Relaxed structures: Fm-3m CaO(100) on P-3m1 BaMg2Sb2(10-11)

8 cells of CaO(100) on 2 of BaMg2Sb2(10-11), with [001] along [1-210]; the film is strained by −0.4% and −4.7% in the plane and +1.6% along its normal. The learned potential PET-MAD placed the film on the substrate, for up to three pairs of terminations. DFT then relaxed up to 6 Å on each side of the interface, with the rest of the substrate held and the rest of the film rigid, and the same atoms of each slab alone.

The interface (12 Ba, 64 Ca, 24 Mg, 64 O and 24 Sb atoms), relaxed in r2SCAN+rVV10:
188
Lattice="4.7759 0 0 0 18.277 0 0 0 53.76" pbc="T T F"
Mg 2.39 4.942 7.181
Mg 0.002 14.08 7.181
Sb 0.003 6.345 7.539
Sb 2.391 15.484 7.539
Ba 2.39 8.935 7.764
Ba 0.003 18.073 7.764
Sb 2.39 2.319 8.016
Sb 0.002 11.457 8.016
Mg 0.003 3.673 8.917
Mg 2.391 12.811 8.917
Mg 0.003 6.783 10.406
Mg 2.391 15.921 10.406
Sb 2.388 8.212 11.216
Sb 0 17.351 11.216
Ba 2.388 1.651 11.484
Ba 0 10.789 11.484
Sb 0 4.226 11.723
Sb 2.388 13.364 11.723
Mg 2.388 5.632 12.556
Mg 0 14.771 12.556
Mg 2.388 8.68 14.101
Mg 0 17.818 14.101
Sb 2.388 0.948 14.933
Sb 0 10.086 14.933
Ba 0 3.523 15.172
Ba 2.388 12.661 15.172
Sb 2.388 6.098 15.411
Sb 0 15.236 15.411
Mg 0 7.504 16.244
Mg 2.388 16.642 16.244
Mg 2.388 1.413 17.789
Mg 0 10.552 17.789
Sb 0 2.82 18.621
Sb 2.388 11.958 18.621
Ba 2.388 5.395 18.86
Ba 0 14.533 18.86
Sb 0 7.97 19.1
Sb 2.388 17.108 19.1
Mg 0 0.237 19.932
Mg 2.388 9.376 19.932
Mg 0 3.285 21.477
Mg 2.388 12.424 21.477
Sb 2.388 4.692 22.309
Sb 0 13.83 22.309
Ba 2.388 16.371 22.46
Sb 0 0.669 22.701
Ba 0.001 7.234 22.7
Sb 2.389 9.853 22.871
Mg 2.388 2.081 23.457
Mg 0.001 11.29 23.715
Mg 0.003 14.342 25.109
Mg 2.391 5.098 25.28
Sb 2.39 15.814 25.895
Ba 0.002 18.18 25.961
Sb 2.391 2.347 26.247
Sb 0.003 6.366 26.342
Ba 2.391 9.196 26.397
Sb 0.003 11.848 26.625
Mg 0.003 3.396 27.229
Mg 2.392 13.461 27.258
O 0.004 2.785 29.212
O 2.392 13.954 29.244
O 2.392 9.455 29.327
Ca 2.392 16.381 29.383
Ca 2.392 2.691 29.483
Ca 0.004 14.014 29.519
Ca 2.393 7.175 29.6
Ca 0.004 9.51 29.563
O 0.004 16.377 29.617
Ca 0.004 0.392 29.656
O 2.392 0.372 29.705
Ca 0.005 5.085 29.693
Ca 2.391 11.686 29.692
O 2.392 4.935 29.792
O 0.004 7.292 29.861
O 0.005 11.773 29.895
O 0.004 0.402 31.988
Ca 2.392 0.352 32.01
O 2.392 2.641 32.015
O 0.004 14.094 31.986
Ca 2.392 14.078 32.033
O 2.392 16.326 31.993
Ca 0.005 16.358 31.972
Ca 0.004 2.674 32.07
O 0.004 4.919 32.072
Ca 2.393 4.941 32.06
Ca 0.004 7.239 32.09
O 2.392 7.241 32.071
O 0.004 9.515 32.063
Ca 2.393 9.487 32.066
Ca 0.004 11.791 32.093
O 2.392 11.787 32.054
Ca 0.004 0.369 34.465
O 2.392 0.369 34.465
O 0.004 2.654 34.465
Ca 2.392 2.654 34.465
Ca 0.004 4.939 34.465
O 2.392 4.939 34.465
O 0.004 7.223 34.465
Ca 2.392 7.223 34.465
Ca 0.004 9.508 34.465
O 2.392 9.508 34.465
O 0.004 11.792 34.465
Ca 2.392 11.792 34.465
Ca 0.004 14.077 34.465
O 2.392 14.077 34.465
O 0.004 16.362 34.465
Ca 2.392 16.362 34.465
O 0.004 0.369 36.899
Ca 2.392 0.369 36.899
Ca 0.004 2.654 36.899
O 2.392 2.654 36.899
O 0.004 4.939 36.899
Ca 2.392 4.939 36.899
Ca 0.004 7.223 36.899
O 2.392 7.223 36.899
O 0.004 9.508 36.899
Ca 2.392 9.508 36.899
Ca 0.004 11.792 36.899
O 2.392 11.792 36.899
O 0.004 14.077 36.899
Ca 2.392 14.077 36.899
Ca 0.004 16.362 36.899
O 2.392 16.362 36.899
Ca 0.004 0.369 39.332
O 2.392 0.369 39.332
O 0.004 2.654 39.332
Ca 2.392 2.654 39.332
Ca 0.004 4.939 39.332
O 2.392 4.939 39.332
O 0.004 7.223 39.332
Ca 2.392 7.223 39.332
Ca 0.004 9.508 39.332
O 2.392 9.508 39.332
O 0.004 11.792 39.332
Ca 2.392 11.792 39.332
Ca 0.004 14.077 39.332
O 2.392 14.077 39.332
O 0.004 16.362 39.332
Ca 2.392 16.362 39.332
O 0.004 0.369 41.766
Ca 2.392 0.369 41.766
Ca 0.004 2.654 41.766
O 2.392 2.654 41.766
O 0.004 4.939 41.766
Ca 2.392 4.939 41.766
Ca 0.004 7.223 41.766
O 2.392 7.223 41.766
O 0.004 9.508 41.766
Ca 2.392 9.508 41.766
Ca 0.004 11.792 41.766
O 2.392 11.792 41.766
O 0.004 14.077 41.766
Ca 2.392 14.077 41.766
Ca 0.004 16.362 41.766
O 2.392 16.362 41.766
Ca 0.006 0.367 44.186
O 2.392 0.369 44.171
O 0.004 2.653 44.171
Ca 2.394 2.652 44.186
Ca 0.006 4.937 44.186
O 2.392 4.938 44.171
O 0.004 7.223 44.171
Ca 2.394 7.221 44.186
Ca 0.006 9.506 44.186
O 2.392 9.507 44.171
O 0.004 11.792 44.171
Ca 2.394 11.791 44.186
Ca 0.006 14.075 44.186
O 2.392 14.076 44.171
O 0.004 16.361 44.171
Ca 2.394 16.36 44.186
O 0.004 0.366 46.551
Ca 2.394 0.366 46.593
Ca 0.006 2.651 46.593
O 2.392 2.651 46.551
O 0.004 4.936 46.551
Ca 2.394 4.935 46.593
Ca 0.006 7.22 46.593
O 2.392 7.22 46.551
O 0.004 9.505 46.551
Ca 2.394 9.505 46.593
Ca 0.006 11.789 46.593
O 2.392 11.79 46.551
O 0.004 14.074 46.551
Ca 2.394 14.074 46.593
Ca 0.006 16.359 46.593
O 2.392 16.359 46.551

The strained slab of Fm-3m CaO(100) alone (64 Ca and 64 O atoms), relaxed in r2SCAN+rVV10:
128
Lattice="4.7759 0 0 0 18.277 0 0 0 30.24" pbc="T T F"
Ca 0.006 0.366 6.655
O 2.394 0.366 6.681
O 0.006 2.651 6.681
Ca 2.394 2.651 6.655
Ca 0.006 4.935 6.655
O 2.394 4.935 6.681
O 0.006 7.22 6.681
Ca 2.394 7.22 6.654
Ca 0.006 9.505 6.654
O 2.394 9.505 6.681
O 0.006 11.789 6.681
Ca 2.394 11.789 6.655
Ca 0.006 14.074 6.654
O 2.394 14.074 6.681
O 0.006 16.358 6.681
Ca 2.394 16.359 6.655
O 0.006 0.366 9.043
O 2.394 2.651 9.043
O 0.006 4.936 9.043
O 2.394 7.22 9.042
O 0.006 9.505 9.042
O 2.394 11.79 9.042
O 0.006 14.074 9.043
O 2.394 16.359 9.043
Ca 2.394 0.367 9.054
Ca 0.006 2.651 9.053
Ca 2.394 4.936 9.053
Ca 0.006 7.221 9.053
Ca 2.394 9.505 9.053
Ca 0.006 11.79 9.053
Ca 2.394 14.074 9.054
Ca 0.006 16.359 9.054
Ca 0.006 0.367 11.471
O 2.394 0.367 11.471
O 0.006 2.652 11.471
Ca 2.394 2.652 11.471
Ca 0.006 4.936 11.471
O 2.394 4.936 11.471
O 0.006 7.221 11.471
Ca 2.394 7.221 11.471
Ca 0.006 9.506 11.471
O 2.394 9.506 11.471
O 0.006 11.79 11.471
Ca 2.394 11.79 11.471
Ca 0.006 14.075 11.471
O 2.394 14.075 11.471
O 0.006 16.36 11.471
Ca 2.394 16.36 11.471
O 0.006 0.367 13.905
Ca 2.394 0.367 13.905
Ca 0.006 2.652 13.905
O 2.394 2.652 13.905
O 0.006 4.936 13.905
Ca 2.394 4.936 13.905
Ca 0.006 7.221 13.905
O 2.394 7.221 13.905
O 0.006 9.506 13.905
Ca 2.394 9.506 13.905
Ca 0.006 11.79 13.905
O 2.394 11.79 13.905
O 0.006 14.075 13.905
Ca 2.394 14.075 13.905
Ca 0.006 16.36 13.905
O 2.394 16.36 13.905
Ca 0.006 0.367 16.339
O 2.394 0.367 16.339
O 0.006 2.652 16.339
Ca 2.394 2.652 16.339
Ca 0.006 4.936 16.339
O 2.394 4.936 16.339
O 0.006 7.221 16.339
Ca 2.394 7.221 16.339
Ca 0.006 9.506 16.339
O 2.394 9.506 16.339
O 0.006 11.79 16.339
Ca 2.394 11.79 16.339
Ca 0.006 14.075 16.339
O 2.394 14.075 16.339
O 0.006 16.36 16.339
Ca 2.394 16.36 16.339
O 0.006 0.367 18.772
Ca 2.394 0.367 18.772
Ca 0.006 2.652 18.772
O 2.394 2.652 18.772
O 0.006 4.936 18.772
Ca 2.394 4.936 18.772
Ca 0.006 7.221 18.772
O 2.394 7.221 18.772
O 0.006 9.506 18.772
Ca 2.394 9.506 18.772
Ca 0.006 11.79 18.772
O 2.394 11.79 18.772
O 0.006 14.075 18.772
Ca 2.394 14.075 18.772
Ca 0.006 16.36 18.772
O 2.394 16.36 18.772
Ca 0.008 0.365 21.192
O 2.393 0.367 21.177
O 0.005 2.651 21.177
Ca 2.396 2.65 21.192
Ca 0.008 4.935 21.192
O 2.393 4.936 21.177
O 0.005 7.221 21.177
Ca 2.396 7.219 21.192
Ca 0.008 9.504 21.192
O 2.393 9.505 21.177
O 0.005 11.79 21.177
Ca 2.396 11.789 21.192
Ca 0.008 14.073 21.192
O 2.393 14.074 21.177
O 0.005 16.359 21.177
Ca 2.396 16.358 21.192
O 0.005 0.364 23.557
Ca 2.395 0.364 23.599
Ca 0.007 2.649 23.599
O 2.394 2.649 23.557
O 0.005 4.934 23.557
Ca 2.395 4.933 23.599
Ca 0.007 7.218 23.599
O 2.394 7.218 23.557
O 0.005 9.503 23.557
Ca 2.395 9.503 23.599
Ca 0.007 11.787 23.599
O 2.394 11.787 23.557
O 0.005 14.072 23.557
Ca 2.395 14.072 23.599
Ca 0.007 16.357 23.599
O 2.394 16.357 23.557
